Relaxed surfaces of InTaHfO6 (P42nm)

Miller indices refer to the conventional cell with roughly a = 4.8 Å, c = 9.6 Å. A slab's termination, or an adsorbate's site, needn't be the most stable one. Unless it was free, the lattice is the bulk crystal's, which may come from another functional.

A (100) slab (6 Hf, 6 In, 36 O and 6 Ta atoms), relaxed in r2SCAN:
54
Lattice="4.8284 0 0 0 9.5653 0 0 0 29.0808" pbc="T T F"
O 1.868 3.141 7.424
O 1.78 6.605 7.449
O 1.593 9.511 7.597
In 2.36 4.833 8.426
Hf 2.288 1.617 8.527
Ta 2.211 8.018 8.56
O 3.466 9.488 9.271
O 3.54 3.102 9.45
O 3.461 6.495 9.354
O 0.984 1.709 9.999
O 0.92 4.737 10.045
O 0.985 7.912 9.964
In 4.726 0.015 10.937
Ta 4.792 3.219 10.898
Hf 4.729 6.362 10.923
O 3.865 4.712 11.807
O 3.839 1.738 11.862
O 3.753 7.908 11.9
O 1.375 3.13 12.345
O 1.41 6.502 12.387
O 1.451 9.504 12.422
Hf 2.357 1.608 13.324
In 2.349 4.78 13.341
Ta 2.345 7.97 13.332
O 3.271 9.5 14.215
O 3.374 3.131 14.335
O 3.323 6.498 14.267
O 0.96 7.913 14.745
O 0.909 1.715 14.814
O 0.856 4.717 14.866
Ta 4.759 3.187 15.749
In 4.763 9.563 15.739
Hf 4.772 6.391 15.757
O 3.824 1.719 16.694
O 3.865 4.721 16.659
O 3.789 7.912 16.736
O 1.339 3.126 17.181
O 1.425 6.521 17.219
O 1.451 9.495 17.273
In 2.312 4.797 18.143
Hf 2.315 1.579 18.158
Ta 2.378 8.002 18.183
O 3.334 9.52 19.035
O 3.4 3.13 19.117
O 3.398 6.492 19.081
O 1.126 7.885 19.631
O 1.047 1.712 19.727
O 1.052 4.705 19.81
Ta 4.625 3.236 20.521
Hf 4.702 6.4 20.554
In 4.774 0.05 20.655
O 4.008 4.729 21.484
O 4.194 1.822 21.632
O 4.282 7.923 21.657

A (110) slab (6 Hf, 6 In, 36 O and 6 Ta atoms), relaxed in r2SCAN:
54
Lattice="6.8284 0 0 0 9.5653 0 0 0 24.6706" pbc="T T F"
O 0 3.157 7.586
O 0 6.548 7.615
O 0 9.522 7.646
O 2.152 1.746 8.748
O 4.677 1.746 8.748
O 2.089 7.933 8.732
O 4.74 7.933 8.732
Ta 0 8.003 8.744
Hf 0 1.662 8.752
O 2.189 4.712 8.801
O 4.639 4.712 8.801
In 0 4.81 8.788
In 3.414 0.019 8.916
Hf 3.414 6.408 9.033
Ta 3.414 3.214 9.1
O 0 9.477 10.237
O 0 6.492 10.264
O 0 3.091 10.373
O 3.414 3.15 10.944
O 3.414 6.482 10.97
O 3.414 9.502 11.052
Hf 3.414 1.535 12.335
O 1.395 1.733 12.335
O 5.434 1.733 12.335
Ta 0 3.175 12.335
O 1.307 4.713 12.335
O 5.521 4.713 12.335
In 3.414 4.819 12.335
Hf 0 6.365 12.335
O 1.482 7.854 12.335
O 5.347 7.854 12.335
Ta 3.414 8.015 12.335
In 0 9.547 12.335
O 3.414 9.502 13.619
O 3.414 3.15 13.726
O 3.414 6.482 13.701
O 0 3.091 14.298
O 0 6.492 14.406
O 0 9.477 14.434
Ta 3.414 3.214 15.57
Hf 3.414 6.408 15.638
In 3.414 0.019 15.754
Hf 0 1.662 15.919
O 2.152 1.746 15.923
O 4.677 1.746 15.923
O 2.189 4.712 15.87
O 4.639 4.712 15.87
In 0 4.81 15.883
O 2.089 7.933 15.939
O 4.74 7.933 15.939
Ta 0 8.003 15.926
O 0 9.522 17.025
O 0 3.157 17.084
O 0 6.548 17.056

A (210) slab (10 Hf, 10 In, 60 O and 10 Ta atoms), relaxed in r2SCAN with the first 36 atoms held:
90
Lattice="9.5653 0 0 0 10.7967 0 0 0 26.5146" pbc="T T F"
Hf 1.613 1.08 11.188
In 4.787 1.08 11.188
Ta 7.982 1.08 11.188
O 1.726 3.046 11.844
O 7.919 2.971 11.819
O 4.729 3.109 11.865
O 3.137 8.007 12
O 6.508 7.982 12.076
O 9.511 7.961 12.138
In 0.004 4.319 12.268
Ta 3.2 4.319 12.268
Hf 6.396 4.319 12.268
O 9.511 0.676 12.398
O 3.137 0.63 12.537
O 6.508 0.656 12.461
O 4.729 5.529 12.671
O 1.726 5.591 12.692
O 7.919 5.667 12.717
Hf 1.613 7.558 13.348
In 4.787 7.558 13.348
Ta 7.982 7.558 13.348
O 7.919 9.449 13.978
O 1.726 9.524 14.003
O 4.729 9.587 14.024
O 3.137 3.688 14.159
O 6.508 3.663 14.235
O 9.511 3.642 14.297
In 0.004 0 14.427
Ta 3.2 0 14.427
Hf 6.396 0 14.427
O 6.508 7.134 14.62
O 9.511 7.154 14.558
O 3.137 7.108 14.696
O 4.729 1.21 14.831
O 1.726 1.272 14.851
O 7.919 1.348 14.877
O 1.847 1.118 7.203
O 7.954 1.172 7.172
O 4.756 0.905 7.564
O 9.529 5.811 7.832
O 3.15 5.903 7.816
In 0.063 2.115 7.872
O 6.567 5.945 7.852
Ta 3.264 1.973 8.026
Hf 6.426 2.032 7.983
O 4.732 3.363 8.034
O 1.733 3.403 8.282
O 7.908 3.517 8.334
In 4.823 5.354 8.832
Hf 1.652 5.362 8.863
Ta 8.018 5.384 8.858
O 1.751 7.542 9.544
O 7.97 7.515 9.516
O 4.716 7.533 9.615
O 3.147 1.491 9.854
O 6.505 1.466 9.897
O 9.509 1.413 9.964
In 0.029 8.639 10.11
Ta 3.219 8.548 10.219
Hf 6.421 8.532 10.181
O 9.499 5.096 10.311
O 3.127 4.977 10.439
O 6.471 5.064 10.35
O 1.761 9.942 10.372
O 4.713 9.882 10.407
O 7.887 9.984 10.448
Ta 8.019 3.132 15.633
Hf 1.675 3.157 15.634
In 4.814 3.184 15.581
O 4.71 5.325 16.31
O 3.12 10.085 16.259
O 7.947 5.217 16.355
O 1.813 5.269 16.429
Hf 6.4 6.446 16.446
O 6.526 10.049 16.353
O 9.491 10.125 16.443
In 0.055 6.405 16.528
Ta 3.245 6.558 16.461
O 9.532 2.867 16.739
O 3.175 2.82 16.784
O 6.548 2.926 16.761
O 4.735 7.643 17.195
O 7.921 7.631 17.324
O 1.754 7.661 17.277
Ta 8.035 9.507 17.73
Hf 1.649 9.638 17.732
In 4.847 9.817 17.727
O 9.527 9.517 18.872
O 6.628 9.83 18.873
O 3.165 9.901 18.871

A (201) slab (10 Hf, 10 In, 60 O and 10 Ta atoms), relaxed in r2SCAN with the first 37 atoms held:
90
Lattice="4.8284 0 0 0 19.7306 0 0 0 28.0624" pbc="T T F"
O 3.362 14.762 11.68
O 0.902 12.899 11.791
Hf 2.414 19.522 11.903
O 3.824 6.251 12.08
O 1.466 4.77 12.182
Ta 0 11.195 12.291
O 3.316 17.685 12.37
O 1.005 16.017 12.472
In 2.414 2.869 12.68
O 3.88 9.534 12.85
O 1.512 7.671 12.962
Hf 0 14.294 13.074
O 3.419 1.023 13.25
O 0.948 19.273 13.352
Ta 2.414 5.967 13.462
O 3.927 12.457 13.54
O 1.409 10.789 13.642
In 0 17.372 13.85
O 3.362 4.306 14.02
O 0.902 2.443 14.132
Hf 2.414 9.066 14.244
O 3.824 15.525 14.421
O 1.466 14.045 14.522
Ta 0 0.739 14.632
O 3.316 7.229 14.71
O 1.005 5.561 14.813
In 2.414 12.144 15.021
O 3.88 18.808 15.191
O 1.512 16.945 15.302
Hf 0 3.838 15.414
O 3.419 10.297 15.591
O 0.948 8.817 15.693
Ta 2.414 15.242 15.803
O 3.927 2.001 15.881
O 1.409 0.333 15.983
In 0 6.916 16.191
O 3.362 13.58 16.361
O 1.895 5.931 7.495
O 1.663 8.838 8.243
In 2.606 4.157 8.26
O 3.687 2.502 8.392
O 0.762 0.511 8.667
O 1.956 11.979 8.849
Ta 2.286 7.178 8.869
O 3.636 5.694 9.335
In 4.719 18.537 9.419
O 1.025 3.643 9.517
Hf 2.324 10.243 9.577
O 3.586 16.937 9.57
Ta 0.054 1.858 9.756
O 1.513 15.184 9.842
O 3.513 8.456 9.894
O 1.104 6.75 10.224
In 2.362 13.344 10.303
O 3.748 0.385 10.496
O 1.427 18.144 10.719
Hf 4.81 4.914 10.778
O 3.538 11.433 10.881
O 1.009 9.976 11.028
Ta 2.377 16.38 10.956
O 3.867 3.207 11.156
O 1.356 1.531 11.313
In 4.783 8.088 11.51
Hf 2.385 18.309 16.517
O 1.024 11.712 16.58
O 3.795 5.046 16.857
O 1.377 3.629 17.014
Ta 4.828 10.12 17.004
O 3.344 16.528 17.052
In 2.387 1.751 17.198
O 1.108 14.809 17.212
O 3.735 8.326 17.408
O 1.402 6.41 17.669
Hf 4.679 13.139 17.749
O 3.409 19.576 17.941
O 3.931 11.305 18.183
O 1.083 18.064 18.155
Ta 2.474 4.803 18.318
O 1.062 9.333 18.488
O 3.508 3.06 18.64
Hf 2.338 7.869 18.596
In 4.803 16.163 18.564
O 1.073 1.152 18.687
O 4.288 14.307 19.228
Ta 4.669 19.208 19.247
O 3.136 6.192 19.448
Hf 0.175 2.513 19.722
O 1.383 4.057 19.786
O 4.135 17.622 19.982
O 4.37 0.815 20.615
